Relaxed structures from a DFT study of these cases:
- (cyclopentadienyl)tris(dimethylamido)hafnium adsorbed on a full inhibitor layer of methanesulfonic acid (bound by MeSO3H + OH* → CH3SO3* + H2O; 4.2 per nm²) on amorphous HfO2 with 6.7 OH per nm²
- the reaction [CH3O3S]* + HfCp(NMe2)3 → NMe2* + [CH3O3S]Hf(C5H5)(NMe2)2* (HfCp(NMe2)3 = (cyclopentadienyl)tris(dimethylamido)hafnium) at a full inhibitor layer of methanesulfonic acid (bound by MeSO3H + OH* → CH3SO3* + H2O; 4.2 per nm²) on amorphous HfO2 with 6.7 OH per nm²
- the reaction O-H* + HfCp(NMe2)3 → O-Hf(C5H5)(NMe2)2* + HNMe2 (HfCp(NMe2)3 = (cyclopentadienyl)tris(dimethylamido)hafnium) at a full inhibitor layer of methanesulfonic acid (bound by MeSO3H + OH* → CH3SO3* + H2O; 4.2 per nm²) on amorphous HfO2 with 6.7 OH per nm²
- (cyclopentadienyl)tris(dimethylamido)hafnium adsorbed on a full inhibitor layer of methanesulfonic acid (bound by MeSO3H + OH* → CH3SO3* + H2O; 4.2 per nm²), less one molecule per cell, on amorphous HfO2 with 6.7 OH per nm²
- the reaction O-H* + HfCp(NMe2)3 → O-Hf(C5H5)(NMe2)2* + HNMe2 (HfCp(NMe2)3 = (cyclopentadienyl)tris(dimethylamido)hafnium) at a full inhibitor layer of methanesulfonic acid (bound by MeSO3H + OH* → CH3SO3* + H2O; 4.2 per nm²), less one molecule per cell, on amorphous HfO2 with 6.7 OH per nm²
- the reaction [CH3O3S]* + HfCp(NMe2)3 → NMe2* + [CH3O3S]Hf(C5H5)(NMe2)2* (HfCp(NMe2)3 = (cyclopentadienyl)tris(dimethylamido)hafnium) at a full inhibitor layer of methanesulfonic acid (bound by MeSO3H + OH* → CH3SO3* + H2O; 4.2 per nm²), less one molecule per cell, on amorphous HfO2 with 6.7 OH per nm²

They can include metastable forms and reference structures, such as a clean host or a free molecule. Learned potentials proposed many of the starting structures, and made any amorphous part.

A slab (C15H45Hf29N3O71S4), relaxed in r2SCAN+rVV10 with the first 49 atoms held:
167
Lattice="11.0452 0 0 -0.3012 10.8186 0 0 0 32.5" pbc="T T F"
H 3.936 6.808 6
O 4.147 7.473 6.655
H 0.503 1.544 7.021
H 2.618 3.776 7.005
O 1.034 0.885 7.479
O 1.971 3.436 7.627
H 6.892 8.544 7.691
O 1.544 9.102 7.869
O 9.528 8.735 8.066
Hf 3.057 7.979 8.209
H 4.377 10.627 8.22
O 2.018 6.307 8.3
O 4.565 9.685 8.312
O 6.901 8.257 8.61
Hf -0.088 9.996 8.559
O 10.165 4.413 8.75
Hf 2.333 1.742 8.914
O 4.261 1.958 8.916
Hf 1.026 4.792 8.981
H 6.879 6.044 8.958
O 9.872 0.572 9.287
O 6.962 5.309 9.578
O 7.571 2.533 9.751
Hf 8.725 8.243 9.782
O 1.72 0.124 9.932
Hf 5.617 9.168 10.042
O 1.548 3.061 10.13
Hf 8.717 4.309 10.109
O 3.958 7.954 10.117
Hf 5.618 2.347 10.356
O 9.403 6.454 10.389
O 10.53 9.066 10.431
O 5.564 0.263 10.567
Hf 8.797 1.012 10.78
O 7.66 9.826 10.836
O 0.983 5.385 10.872
O 5.046 4.194 10.951
O 6.887 7.56 10.973
O 9.74 2.813 11.216
Hf 6.206 5.764 11.69
O 1.466 8.172 11.661
Hf 0.733 10.249 11.7
Hf -0.152 6.857 11.828
Hf 0.517 3.438 11.92
O 7.726 4.499 11.956
O 4.279 2.079 12.061
O 6.846 1.814 12.203
Hf 3.387 7.977 12.179
O 5.192 9.052 12.168
O 10.014 0.175 12.211
O 1.037 1.493 12.352
O 4.158 6.116 12.361
O 10.336 5.032 12.638
O 2.827 10.185 12.558
Hf 5.192 0.311 12.664
Hf 4.024 3.945 12.789
O 9.361 8.105 12.767
Hf 7.353 8.722 12.781
O 2.088 3.998 13.27
Hf 7.511 3.196 13.538
O 6.722 6.906 13.46
O 5.791 4.338 13.571
O 6.672 10.482 13.606
O 0.431 9.899 13.679
O 0.368 6.897 13.939
Hf 10.796 1.05 13.953
O 8.87 1.745 14.088
O -0.032 3.11 14.211
O 2.891 8.1 14.196
O 4.368 0.297 14.6
O 8.293 4.853 14.562
Hf 2.258 10.05 14.626
Hf 10.318 5.121 14.655
Hf 10.102 8.593 14.716
O 3.887 3.108 14.94
O 7.907 8.709 14.904
O 6.602 2.048 15.05
H 5.815 4.899 14.978
O 1.669 1.119 15.077
Hf 7.958 0.316 15.23
Hf 1.837 3.183 15.244
Hf 7.527 6.62 15.295
O 9.609 10.535 15.313
Hf 1.802 6.977 15.55
O 9.529 6.819 15.643
O 1.04 5.054 15.692
O 0.821 8.734 15.821
O 6.023 5.314 15.891
Hf 4.931 1.671 15.969
O 3.531 6.157 16.041
O 3.167 9.491 16.616
O 6.429 0.119 16.656
O 9.594 4.13 16.658
O 8.864 1.803 16.885
O 0.21 2.397 16.949
H 5.873 10.095 17.043
S 9.872 2.817 17.241
O 2.824 3.528 17.168
Hf 4.432 4.937 17.18
O 7.105 7.362 17.324
H 1.13 0.191 17.41
O 5.507 3.082 17.45
H 6.457 3.25 17.397
O 3.802 0.822 17.628
O 1.503 7.006 17.799
H 2.179 3.612 17.888
S 3.008 10.257 17.875
C 1.296 10.444 18.217
H 0.865 9.446 18.281
O 5.928 5.625 18.55
H 8.517 9.388 18.481
S 6.975 6.681 18.647
H 9.63 10.741 18.636
H 8.194 0.204 18.785
O 3.365 5.796 18.834
S 1.905 6.127 18.91
C 9.714 3.001 18.981
O 3.645 9.613 18.993
C 8.693 10.325 19.036
O 1.11 4.936 19.072
H 1.527 0.17 19.159
H 5.978 1.228 19.204
H 8.684 3.285 19.188
O 8.208 6.177 19.174
H 10.399 3.782 19.297
H 5.412 8.318 19.282
H 9.939 2.042 19.447
C 6.295 7.871 19.738
H 6.574 3.476 19.98
H 7.053 8.621 19.979
H 2.383 8.006 20.219
C 5.934 0.951 20.263
H 9.6 8.171 20.293
H 5.8 10.689 20.335
C 1.774 7.112 20.358
H 0.722 7.361 20.483
H -0.258 9.484 20.463
N 8.759 10.102 20.467
H 4.907 1.135 20.613
H 6.019 7.33 20.642
C 9.792 9.138 20.786
C 6.636 3.108 21.012
N 6.913 1.693 21.054
H 2.128 6.514 21.196
H 5.665 3.341 21.48
H 7.409 3.679 21.527
H 9.703 3.192 21.887
H 9.847 8.951 21.863
Hf 8.146 0.374 21.955
H 0.219 1.011 21.97
C 10.432 1.224 22.625
C 9.608 2.37 22.581
H 7.756 8.133 22.608
N 6.555 9.843 22.82
H 6.067 7.797 23.01
H 5.431 0.505 23.243
C 6.903 8.494 23.191
H 4.493 9.672 23.256
C 5.368 10.291 23.513
C 8.635 2.251 23.606
C 9.957 0.388 23.665
H 7.849 2.96 23.82
H 10.071 10.251 23.956
C 8.853 1.031 24.279
H 7.161 8.4 24.261
H 5.48 10.248 24.61
H 8.269 0.641 25.099

A slab (C4H22Hf28O71S4), relaxed in r2SCAN+rVV10 with the first 49 atoms held:
129
Lattice="11.0452 0 0 -0.3012 10.8186 0 0 0 30" pbc="T T F"
H 3.936 6.808 6
O 4.147 7.473 6.655
H 0.503 1.544 7.021
H 2.618 3.776 7.005
O 1.034 0.885 7.479
O 1.971 3.436 7.627
H 6.892 8.544 7.691
O 1.544 9.102 7.87
O 9.528 8.735 8.066
Hf 3.057 7.979 8.209
H 4.377 10.627 8.22
O 2.018 6.307 8.3
O 4.565 9.685 8.312
O 6.901 8.257 8.61
Hf -0.088 9.996 8.559
O 10.165 4.413 8.75
Hf 2.333 1.742 8.914
O 4.261 1.958 8.916
Hf 1.026 4.792 8.981
H 6.879 6.044 8.958
O 9.872 0.572 9.287
O 6.962 5.309 9.578
O 7.571 2.533 9.751
Hf 8.725 8.243 9.782
O 1.72 0.124 9.932
Hf 5.617 9.168 10.042
O 1.548 3.061 10.13
Hf 8.717 4.309 10.109
O 3.958 7.954 10.117
Hf 5.618 2.347 10.356
O 9.403 6.454 10.389
O 10.53 9.066 10.431
O 5.564 0.263 10.567
Hf 8.797 1.012 10.78
O 7.66 9.826 10.836
O 0.983 5.385 10.872
O 5.046 4.194 10.951
O 6.887 7.56 10.973
O 9.74 2.813 11.216
Hf 6.206 5.764 11.69
O 1.466 8.172 11.661
Hf 0.733 10.249 11.7
Hf -0.152 6.857 11.828
Hf 0.517 3.438 11.92
O 7.726 4.499 11.956
O 4.279 2.079 12.061
O 6.846 1.814 12.203
Hf 3.387 7.977 12.179
O 5.192 9.052 12.168
O 10.01 0.174 12.214
O 1.036 1.491 12.352
O 4.158 6.118 12.365
O 10.336 5.031 12.639
O 2.831 10.187 12.562
Hf 5.184 0.309 12.666
Hf 4.027 3.942 12.795
O 9.362 8.1 12.764
Hf 7.351 8.731 12.775
O 2.089 4.003 13.27
Hf 7.505 3.194 13.539
O 6.715 6.913 13.452
O 5.791 4.342 13.582
O 6.666 10.488 13.608
O 0.436 9.9 13.678
O 0.37 6.894 13.937
Hf 10.796 1.049 13.954
O 8.87 1.749 14.103
O -0.027 3.108 14.21
O 2.896 8.104 14.201
O 4.369 0.307 14.609
O 8.29 4.857 14.551
Hf 2.259 10.054 14.633
Hf 10.313 5.112 14.653
Hf 10.104 8.592 14.707
O 3.886 3.09 14.926
O 7.912 8.713 14.887
H 5.816 4.898 15.018
O 1.664 1.12 15.083
O 6.613 2.06 15.077
Hf 7.958 0.312 15.234
Hf 1.843 3.184 15.241
Hf 7.527 6.624 15.273
O 9.611 10.529 15.305
Hf 1.798 6.975 15.539
O 9.527 6.817 15.638
O 1.032 5.051 15.693
O 0.824 8.732 15.816
O 6.028 5.329 15.92
Hf 4.936 1.678 15.985
O 3.528 6.154 16.047
O 6.415 0.098 16.647
O 9.55 4.067 16.634
O 3.16 9.51 16.635
O 8.895 1.72 16.933
O 0.22 2.397 16.973
H 5.816 10.053 16.951
O 2.835 3.551 17.167
Hf 4.433 4.975 17.22
S 9.869 2.779 17.251
O 7.084 7.437 17.263
H 1.118 0.212 17.43
H 6.449 3.281 17.392
O 5.499 3.118 17.461
O 3.788 0.841 17.647
O 1.47 7.003 17.776
H 2.181 3.621 17.881
S 2.995 10.277 17.894
C 1.279 10.451 18.229
H 0.854 9.449 18.265
O 5.891 5.783 18.587
S 6.985 6.793 18.603
O 3.321 5.822 18.859
S 1.857 6.136 18.901
C 9.695 2.999 18.988
O 3.627 9.633 19.016
O 1.072 4.938 19.06
O 8.217 6.266 19.103
H 1.502 0.154 19.182
H 8.657 3.263 19.179
H 10.358 3.803 19.295
H 5.444 8.433 19.299
H 9.948 2.056 19.47
H 7.149 8.877 19.635
C 6.41 8.077 19.655
H 2.283 8.035 20.196
C 1.671 7.143 20.329
H 0.614 7.391 20.41
H 6.324 7.659 20.657
H 1.996 6.562 21.19

A slab (C15H45Hf29N3O71S4), relaxed in r2SCAN+rVV10 with the first 49 atoms held:
167
Lattice="11.0452 0 0 -0.3012 10.8186 0 0 0 32.5" pbc="T T F"
H 3.936 6.808 6
O 4.147 7.473 6.655
H 0.503 1.544 7.021
H 2.618 3.776 7.005
O 1.034 0.885 7.479
O 1.971 3.436 7.627
H 6.892 8.544 7.691
O 1.544 9.102 7.869
O 9.528 8.735 8.066
Hf 3.057 7.979 8.209
H 4.377 10.627 8.22
O 2.018 6.307 8.3
O 4.565 9.685 8.312
O 6.901 8.257 8.61
Hf -0.088 9.996 8.559
O 10.165 4.413 8.75
Hf 2.333 1.742 8.914
O 4.261 1.958 8.916
Hf 1.026 4.792 8.981
H 6.879 6.044 8.958
O 9.872 0.572 9.287
O 6.962 5.309 9.578
O 7.571 2.533 9.751
Hf 8.725 8.243 9.782
O 1.72 0.124 9.932
Hf 5.617 9.168 10.042
O 1.548 3.061 10.13
Hf 8.717 4.309 10.109
O 3.958 7.954 10.117
Hf 5.618 2.347 10.356
O 9.403 6.454 10.389
O 10.53 9.066 10.431
O 5.564 0.263 10.567
Hf 8.797 1.012 10.78
O 7.66 9.826 10.836
O 0.983 5.385 10.872
O 5.046 4.194 10.951
O 6.887 7.56 10.973
O 9.74 2.813 11.216
Hf 6.206 5.764 11.69
O 1.466 8.172 11.661
Hf 0.733 10.249 11.7
Hf -0.152 6.857 11.828
Hf 0.517 3.438 11.92
O 7.726 4.499 11.956
O 4.279 2.079 12.061
O 6.846 1.814 12.203
Hf 3.387 7.977 12.179
O 5.192 9.052 12.168
O 9.965 0.144 12.228
O 0.972 1.465 12.309
O 4.138 6.117 12.367
O 2.84 10.209 12.565
Hf 5.186 0.324 12.676
O 10.363 5.047 12.671
Hf 4 3.995 12.753
O 9.371 8.094 12.781
Hf 7.348 8.703 12.796
O 2.064 3.85 13.17
O 5.819 4.324 13.503
O 6.754 6.867 13.456
Hf 7.498 3.17 13.563
O 6.662 10.455 13.645
O 0.437 9.88 13.674
Hf 10.745 1.029 13.93
O 0.42 6.91 13.948
O 8.819 1.722 14.136
O -0.046 3.097 14.224
O 2.939 8.157 14.218
O 4.374 0.437 14.602
O 8.369 4.797 14.608
Hf 2.274 10.121 14.635
Hf 10.407 5.105 14.687
Hf 10.127 8.575 14.704
H 5.828 4.877 14.778
O 1.64 1.12 14.916
O 3.772 3.929 14.907
O 7.933 8.626 14.929
O 6.515 2.113 15.2
Hf 1.875 3.119 15.165
Hf 7.941 0.251 15.282
Hf 7.591 6.536 15.299
O 9.609 10.487 15.309
O 1.223 5.029 15.641
O 9.608 6.799 15.646
Hf 1.836 7.04 15.57
O 5.974 5.291 15.738
O 0.926 8.797 15.841
Hf 5.154 1.269 16.307
O 3.617 6.575 16.266
O 6.192 10.712 16.636
O 9.879 4.13 16.741
Hf 4.217 4.859 16.677
O 3.378 2.672 16.843
O 3.06 10.494 16.755
O 9.184 1.778 16.887
O 0.523 2.423 16.898
S 10.172 2.793 17.255
O 7.549 6.472 17.516
H 0.83 0.318 17.695
H 3.041 2.402 17.711
O 1.402 6.904 17.768
H 0.531 9.353 17.896
O 7.434 4.078 18.125
O 2.667 4.853 18.222
S 2.648 10.274 18.197
C 0.894 10.298 18.289
O 5.559 2.016 18.382
H 6.295 2.653 18.357
S 6.97 5.42 18.386
O 5.482 5.498 18.357
H 5.907 10.449 18.411
O 3.166 9.046 18.708
H 8.177 10.165 18.733
S 1.736 5.884 18.788
O 3.402 0.667 18.909
H 7.959 1.019 18.95
C 10.174 2.8 19.009
H 6.641 8.404 18.985
H 10.286 1.762 19.318
H 9.219 3.199 19.336
H 0.663 10.421 19.347
C 7.888 0.018 19.369
H -0.054 3.424 19.356
O 0.563 5.311 19.387
N 6.177 10.408 19.402
H 3.611 6.975 19.68
H 5.103 8.654 19.848
C 6.133 8.985 19.762
H 4.844 4.292 19.938
C 7.467 5.83 20.016
H 8.557 5.805 20.024
H 2.719 2.699 20.13
C 2.667 6.62 20.081
H 7.097 6.814 20.281
H 8.293 0.009 20.381
H 7.507 2.743 20.402
Hf 5.074 1.194 20.47
H 2.09 7.444 20.492
H 7.049 5.07 20.672
H 6.645 8.841 20.714
H 2.826 5.831 20.817
C 3.41 2.91 20.939
C 4.485 3.858 20.853
H 2.196 0.39 21.117
H 2.062 9.448 21.266
C 7.582 2.463 21.458
H 8.58 2.024 21.615
N 3.844 10.553 21.564
C 2.407 10.416 21.662
N 6.517 1.564 21.839
H 7.534 3.391 22.048
H 4.239 8.526 22.049
C 4.814 4.254 22.153
C 3.113 2.756 22.327
H 5.594 4.951 22.434
C 4.476 9.546 22.391
H 5.559 9.659 22.395
H 2.346 2.118 22.74
H 2.079 10.473 22.711
C 3.974 3.571 23.056
C 6.531 1.357 23.27
H 4.131 9.619 23.434
H 5.673 0.772 23.588
H 7.453 0.852 23.598
H 6.479 2.325 23.789
H 4.016 3.641 24.134

A slab (C13H38Hf29N2O71S4), relaxed in r2SCAN+rVV10 with the first 49 atoms held:
157
Lattice="11.0452 0 0 -0.3012 10.8186 0 0 0 32.5" pbc="T T F"
H 3.936 6.808 6
O 4.147 7.473 6.655
H 0.503 1.544 7.021
H 2.618 3.776 7.005
O 1.034 0.885 7.479
O 1.971 3.436 7.627
H 6.892 8.544 7.691
O 1.544 9.102 7.869
O 9.528 8.735 8.066
Hf 3.057 7.979 8.209
H 4.377 10.627 8.22
O 2.018 6.307 8.3
O 4.565 9.685 8.312
O 6.901 8.257 8.61
Hf -0.088 9.996 8.559
O 10.165 4.413 8.75
Hf 2.333 1.742 8.914
O 4.261 1.958 8.916
Hf 1.026 4.792 8.981
H 6.879 6.044 8.958
O 9.872 0.572 9.287
O 6.962 5.309 9.578
O 7.571 2.533 9.751
Hf 8.725 8.243 9.782
O 1.72 0.124 9.932
Hf 5.617 9.168 10.042
O 1.548 3.061 10.13
Hf 8.717 4.309 10.109
O 3.958 7.954 10.117
Hf 5.618 2.347 10.356
O 9.403 6.454 10.389
O 10.53 9.066 10.431
O 5.564 0.263 10.567
Hf 8.797 1.012 10.78
O 7.66 9.826 10.836
O 0.983 5.385 10.872
O 5.046 4.194 10.951
O 6.887 7.56 10.973
O 9.74 2.813 11.216
Hf 6.206 5.764 11.69
O 1.466 8.172 11.661
Hf 0.733 10.249 11.7
Hf -0.152 6.857 11.828
Hf 0.517 3.438 11.92
O 7.726 4.499 11.956
O 4.279 2.079 12.061
O 6.846 1.814 12.203
Hf 3.387 7.977 12.179
O 5.192 9.052 12.168
O 9.972 0.144 12.227
O 0.981 1.468 12.321
O 4.131 6.115 12.368
O 2.829 10.205 12.567
Hf 5.189 0.324 12.675
O 10.368 5.049 12.67
Hf 4 3.99 12.76
O 9.379 8.089 12.785
Hf 7.351 8.715 12.789
O 2.058 3.87 13.188
O 5.82 4.327 13.497
O 6.725 6.893 13.465
Hf 7.504 3.163 13.562
O 6.661 10.462 13.628
O 0.441 9.876 13.679
Hf 10.751 1.03 13.939
O 0.414 6.907 13.969
O 8.831 1.717 14.137
O -0.049 3.101 14.226
O 2.94 8.156 14.221
O 4.366 0.399 14.596
O 8.353 4.827 14.564
Hf 2.267 10.116 14.639
Hf 10.378 5.107 14.687
Hf 10.126 8.575 14.712
H 5.877 4.809 14.798
O 3.781 3.869 14.913
O 7.946 8.666 14.901
O 1.636 1.123 14.956
O 6.512 2.101 15.15
Hf 1.858 3.129 15.181
Hf 7.954 0.225 15.281
Hf 7.559 6.562 15.294
O 9.636 10.49 15.325
Hf 1.845 7.026 15.563
O 1.183 5.019 15.682
O 9.573 6.803 15.66
O 6.038 5.194 15.769
O 0.954 8.797 15.861
O 3.634 6.501 16.206
Hf 5.176 1.244 16.276
O 6.214 10.718 16.627
O 9.706 4.098 16.676
Hf 4.27 4.81 16.677
O 3.118 10.577 16.838
O 9.048 1.743 16.903
O 0.384 2.424 16.938
O 3.359 2.683 16.883
S 10.023 2.788 17.247
O 7.164 6.989 17.38
H 3.012 2.434 17.751
O 1.45 6.917 17.772
H 0.713 9.44 17.902
H 0.985 0.41 17.969
O 5.689 2.092 18.243
H 6.628 2.323 18.235
O 2.729 4.879 18.264
O 5.471 5.501 18.344
S 2.816 10.332 18.291
C 1.068 10.321 18.437
S 6.76 6.21 18.581
S 1.762 5.891 18.79
O 3.39 9.114 18.764
O 3.566 0.735 19.024
C 9.916 2.899 18.988
H 8.547 0.433 19.055
O 7.777 5.339 19.094
H 6.638 10.563 19.061
H 8.873 3.064 19.252
H 10.54 3.72 19.323
H 10.267 1.942 19.369
O 0.597 5.289 19.367
H 5.625 8.122 19.369
H 0.835 10.279 19.5
C 7.737 0.111 19.721
H 3.549 7.092 19.743
H 4.292 4.347 19.806
C 6.367 7.434 19.777
H 7.289 7.958 20.018
C 2.61 6.688 20.105
Hf 5.274 1.42 20.346
H 7.8 10.073 20.307
H 1.969 7.491 20.461
N 7.278 1.191 20.585
C 4.459 3.754 20.684
H 5.984 6.916 20.656
H 2.759 5.938 20.879
H 2.493 2.748 20.973
H 6.596 4.151 21.131
H 2.488 10.558 21.136
H 9.283 1.5 21.162
C 3.511 2.9 21.302
N 4.589 10.442 21.336
C 5.672 3.655 21.395
C 8.272 1.534 21.579
H 3.109 8.957 21.572
C 3.253 10.036 21.714
H 8.114 2.539 21.967
H 6.546 9.998 21.982
H 5.355 8.726 22.292
C 5.511 9.816 22.258
H 8.259 0.834 22.429
C 4.136 2.291 22.413
C 5.471 2.742 22.464
H 3.05 10.241 22.78
H 3.687 1.579 23.087
H 6.206 2.433 23.19
H 5.372 10.175 23.295

A slab (C4H22Hf28O71S4), relaxed in r2SCAN+rVV10 with the first 49 atoms held:
129
Lattice="11.0452 0 0 -0.3012 10.8186 0 0 0 30" pbc="T T F"
H 3.936 6.808 6
O 4.147 7.473 6.655
H 0.503 1.544 7.021
H 2.618 3.776 7.005
O 1.034 0.885 7.479
O 1.971 3.436 7.627
H 6.892 8.544 7.691
O 1.544 9.102 7.87
O 9.528 8.735 8.066
Hf 3.057 7.979 8.209
H 4.377 10.627 8.22
O 2.018 6.307 8.3
O 4.565 9.685 8.312
O 6.901 8.257 8.61
Hf -0.088 9.996 8.559
O 10.165 4.413 8.75
Hf 2.333 1.742 8.914
O 4.261 1.958 8.916
Hf 1.026 4.792 8.981
H 6.879 6.044 8.958
O 9.872 0.572 9.287
O 6.962 5.309 9.578
O 7.571 2.533 9.751
Hf 8.725 8.243 9.782
O 1.72 0.124 9.932
Hf 5.617 9.168 10.042
O 1.548 3.061 10.13
Hf 8.717 4.309 10.109
O 3.958 7.954 10.117
Hf 5.618 2.347 10.356
O 9.403 6.454 10.389
O 10.53 9.066 10.431
O 5.564 0.263 10.567
Hf 8.797 1.012 10.78
O 7.66 9.826 10.836
O 0.983 5.385 10.872
O 5.046 4.194 10.951
O 6.887 7.56 10.973
O 9.74 2.813 11.216
Hf 6.206 5.764 11.69
O 1.466 8.172 11.661
Hf 0.733 10.249 11.7
Hf -0.152 6.857 11.828
Hf 0.517 3.438 11.92
O 7.726 4.499 11.956
O 4.279 2.079 12.061
O 6.846 1.814 12.203
Hf 3.387 7.977 12.179
O 5.192 9.052 12.168
O 10.009 0.174 12.213
O 1.035 1.491 12.351
O 4.158 6.121 12.361
O 10.327 5.028 12.628
O 2.833 10.187 12.565
Hf 5.178 0.308 12.669
Hf 4.029 3.945 12.798
O 9.365 8.105 12.762
Hf 7.347 8.723 12.783
O 2.086 4.015 13.264
Hf 7.491 3.197 13.537
O 6.735 6.9 13.451
O 5.789 4.359 13.586
O 6.662 10.481 13.617
O 0.434 9.902 13.678
O 0.392 6.876 13.916
Hf 10.785 1.046 13.95
O 8.863 1.759 14.107
O -0.029 3.102 14.195
O 2.896 8.107 14.209
O 4.363 0.319 14.615
O 8.295 4.84 14.567
Hf 10.317 5.094 14.638
Hf 2.256 10.057 14.643
Hf 10.101 8.601 14.7
O 3.885 3.08 14.904
O 7.916 8.688 14.905
H 5.795 4.96 15.046
O 1.654 1.122 15.078
O 6.601 2.08 15.082
Hf 7.94 0.331 15.241
Hf 1.845 3.181 15.218
Hf 7.563 6.608 15.279
O 9.594 10.529 15.298
Hf 1.772 6.964 15.51
O 9.567 6.805 15.598
O 1.003 5.027 15.705
O 0.815 8.727 15.81
O 6.02 5.375 15.948
O 3.474 6.036 15.95
Hf 4.929 1.678 16.002
O 6.388 0.104 16.635
O 9.515 4.043 16.684
O 3.101 9.584 16.652
H 5.768 10.022 16.82
O 8.854 1.692 16.931
O 0.183 2.36 16.966
O 2.833 3.469 17.142
O 5.535 8.21 17.076
Hf 4.373 4.975 17.204
S 9.838 2.741 17.262
H 6.453 3.371 17.264
O 5.523 3.179 17.445
H 1.115 0.29 17.472
O 7.632 7.077 17.471
O 3.81 0.876 17.708
O 1.481 7.012 17.749
H 2.212 3.446 17.882
S 2.981 10.319 17.929
S 6.311 7.444 18.024
H 0.834 9.515 18.281
C 1.267 10.515 18.266
O 5.606 6.222 18.499
O 3.152 5.614 18.852
S 1.749 6.126 18.893
C 9.677 2.884 19.011
O 3.598 9.643 19.04
O 0.803 5.062 19.089
H 1.483 0.2 19.228
H 8.64 3.143 19.22
H 7.164 9.283 19.151
H 9.913 1.911 19.44
H 10.356 3.655 19.358
C 6.607 8.4 19.463
H 5.635 8.691 19.856
H 2.436 7.992 20.128
H 7.177 7.8 20.169
C 1.724 7.186 20.297
H 0.711 7.572 20.394
H 1.989 6.59 21.168

A slab (C15H45Hf29N3O71S4), relaxed in r2SCAN+rVV10 with the first 49 atoms held:
167
Lattice="11.0452 0 0 -0.3012 10.8186 0 0 0 32.5" pbc="T T F"
H 3.936 6.808 6
O 4.147 7.473 6.655
H 0.503 1.544 7.021
H 2.618 3.776 7.005
O 1.034 0.885 7.479
O 1.971 3.436 7.627
H 6.892 8.544 7.691
O 1.544 9.102 7.869
O 9.528 8.735 8.066
Hf 3.057 7.979 8.209
H 4.377 10.627 8.22
O 2.018 6.307 8.3
O 4.565 9.685 8.312
O 6.901 8.257 8.61
Hf -0.088 9.996 8.559
O 10.165 4.413 8.75
Hf 2.333 1.742 8.914
O 4.261 1.958 8.916
Hf 1.026 4.792 8.981
H 6.879 6.044 8.958
O 9.872 0.572 9.287
O 6.962 5.309 9.578
O 7.571 2.533 9.751
Hf 8.725 8.243 9.782
O 1.72 0.124 9.932
Hf 5.617 9.168 10.042
O 1.548 3.061 10.13
Hf 8.717 4.309 10.109
O 3.958 7.954 10.117
Hf 5.618 2.347 10.356
O 9.403 6.454 10.389
O 10.53 9.066 10.431
O 5.564 0.263 10.567
Hf 8.797 1.012 10.78
O 7.66 9.826 10.836
O 0.983 5.385 10.872
O 5.046 4.194 10.951
O 6.887 7.56 10.973
O 9.74 2.813 11.216
Hf 6.206 5.764 11.69
O 1.466 8.172 11.661
Hf 0.733 10.249 11.7
Hf -0.152 6.857 11.828
Hf 0.517 3.438 11.92
O 7.726 4.499 11.956
O 4.279 2.079 12.061
O 6.846 1.814 12.203
Hf 3.387 7.977 12.179
O 5.192 9.052 12.168
O 10.002 0.183 12.221
O 1.035 1.489 12.357
O 4.162 6.131 12.352
O 10.325 5.034 12.64
O 2.825 10.175 12.567
Hf 5.188 0.318 12.674
Hf 4.024 3.953 12.775
O 9.356 8.11 12.762
Hf 7.347 8.703 12.797
O 2.072 4.043 13.219
Hf 7.468 3.227 13.537
O 6.752 6.877 13.464
O 5.782 4.4 13.579
O 6.677 10.471 13.625
O 0.424 9.896 13.678
O 0.375 6.894 13.936
Hf 10.776 1.041 13.951
O 8.862 1.805 14.123
O -0.02 3.107 14.192
O 2.908 8.071 14.225
O 4.369 0.269 14.618
O 8.322 4.821 14.614
Hf 10.362 5.129 14.65
Hf 2.259 10.029 14.63
O 3.866 3.06 14.746
Hf 10.11 8.571 14.698
O 7.9 8.631 14.941
O 6.532 2.085 15.004
O 1.673 1.099 15.06
Hf 7.897 0.409 15.218
Hf 1.857 3.165 15.154
H 5.72 4.998 15.182
Hf 7.551 6.571 15.306
O 9.547 10.527 15.278
O 9.565 6.798 15.637
Hf 1.851 6.983 15.637
O 1.111 5.038 15.676
O 0.814 8.733 15.82
Hf 4.832 1.726 15.964
O 5.978 5.428 16.052
O 3.51 6.298 16.406
O 6.39 0.275 16.665
O 3.119 9.507 16.667
O 9.646 4.117 16.754
O 0.277 2.377 16.894
O 8.925 1.78 16.97
O 3.013 3.3 17.022
H 5.808 10.212 16.971
H 8.699 9.487 17.117
H 1.071 0.21 17.345
S 9.958 2.788 17.273
H 6.515 3.21 17.279
O 5.56 3.104 17.358
Hf 4.427 4.936 17.443
O 7.621 7.015 17.571
O 5.841 8.652 17.612
O 3.765 0.837 17.67
H 2.502 3.049 17.801
O 1.288 7.03 17.84
S 2.938 10.284 17.908
C 8.34 9.424 18.143
S 7.065 8.203 18.213
C 1.21 10.488 18.182
H 7.326 4.707 18.273
H 0.783 9.488 18.253
H 7.951 10.388 18.465
O 2.7 5.274 18.838
H 9.151 9.081 18.785
C 9.963 2.873 19.031
S 1.548 6.19 19.024
H 1.41 0.236 19.108
O 3.507 9.674 19.078
N 5.493 5.274 19.197
H 6.091 0.222 19.348
H 10.676 3.637 19.334
C 6.85 4.754 19.252
H 10.25 1.885 19.391
H 8.96 3.133 19.364
O 0.378 5.509 19.517
H 6.866 3.748 19.708
O 6.894 7.975 19.694
H 7.496 5.405 19.862
H 2.981 7.789 20
C 2.047 7.315 20.291
C 6.34 0.231 20.401
H 10 7.556 20.379
H 1.268 8.069 20.389
H 8.403 1.053 20.453
C 5.065 5.476 20.56
H 4.055 5.862 20.611
H 10.751 9.957 20.73
C 7.542 0.679 20.986
H 5.089 4.531 21.134
H 5.736 6.173 21.082
H 2.14 6.746 21.214
H 8.649 6.973 21.338
C 9.499 7.668 21.349
H 4.187 10.232 21.298
C 5.179 10.628 21.448
Hf 7.067 9.029 21.485
N 9.065 9.041 21.6
C 10.181 9.949 21.672
H 10.146 0.146 21.872
H 10.185 7.314 22.13
C 7.437 0.524 22.392
H 4.42 8.09 22.512
H -0.165 9.658 22.468
C 6.151 0.005 22.678
N 6.459 7.765 22.952
H 8.197 0.767 23.12
H 4.778 6.517 23.218
C 5.05 7.58 23.246
H 8.336 7.234 23.736
H 5.465 10.589 23.659
H 7.108 5.956 23.824
C 7.277 7.04 23.902
H 4.793 7.966 24.244
H 7.04 7.335 24.935
